Relaxed point defects in YSi3 (I4/mmm)

Each is one defect in a periodic cell, named by the atoms that it adds and removes. Nearby atoms may have rearranged, and its site needn't be the most stable one. Unless it was free, the lattice is the bulk crystal's, which may come from another functional.

One interstitial H atom (HSi48Y16), relaxed in PBEsol with the lattice free:
65
Lattice="7.1515 7.1609 0 -7.1515 0 -10.7214 -14.303 14.3218 -21.4429" pbc="T T T"
Si -15.634 15.667 -28.013
Si -17.872 13.091 -26.807
Si -13.058 17.905 -26.805
Si -15.632 12.983 -25.592
Si -15.629 15.657 -25.589
Si -12.964 15.657 -25.589
Y -10.721 17.91 -24.963
Y -14.296 14.318 -23.288
Si -12.059 12.085 -22.659
Si -12.056 16.573 -22.663
Si -9.395 16.578 -22.657
Si -9.382 19.246 -22.659
Si -14.296 9.504 -21.446
Si -14.296 11.981 -21.446
Si -11.978 14.321 -21.446
Si -9.525 14.342 -21.446
Si -12.046 9.417 -20.235
Si -12.059 12.085 -20.233
Si -9.379 12.081 -20.229
Si -9.395 16.578 -20.235
Y -7.145 14.334 -19.584
Y -10.721 14.325 -18.765
Y -7.145 17.902 -18.767
Y -10.72 10.749 -17.929
Si -8.478 8.496 -17.303
Si -8.48 12.986 -17.297
Si -5.81 12.986 -17.297
Si -5.807 15.667 -17.292
Si -10.721 5.931 -16.085
Si -10.721 8.405 -16.085
Si -8.383 10.744 -16.087
Si -5.907 10.744 -16.087
Si -8.48 5.825 -14.874
Si -8.483 8.506 -14.879
Si -5.807 8.506 -14.879
Si -5.809 12.983 -14.87
Y -3.569 10.749 -14.242
Y -7.145 10.741 -13.404
Y -3.569 14.325 -13.406
Y -7.145 7.173 -12.587
Si -4.911 4.92 -11.941
Si -4.895 9.417 -11.936
Si -2.234 9.412 -11.941
Si -2.228 12.081 -11.941
Si -7.145 2.269 -10.725
Si -7.145 4.719 -10.725
H -7.145 6.383 -10.725
Si -4.765 7.181 -10.725
Si -2.312 7.16 -10.725
Si -4.905 2.251 -9.508
Si -4.911 4.92 -9.508
Si -2.231 4.924 -9.512
Si -2.234 9.412 -9.508
Y 0.007 7.157 -8.883
Y 0.007 10.739 -8.052
Y -3.569 7.164 -8.044
Y -3.57 3.588 -7.208
Si -1.329 5.822 -6.579
Si 1.343 5.822 -6.579
Si 1.339 8.496 -6.582
Si -3.569 1.245 -5.364
Si -1.232 3.583 -5.362
Si 1.342 5.825 -4.153
Y 0.007 3.578 -2.676
Y 3.583 7.164 -2.684
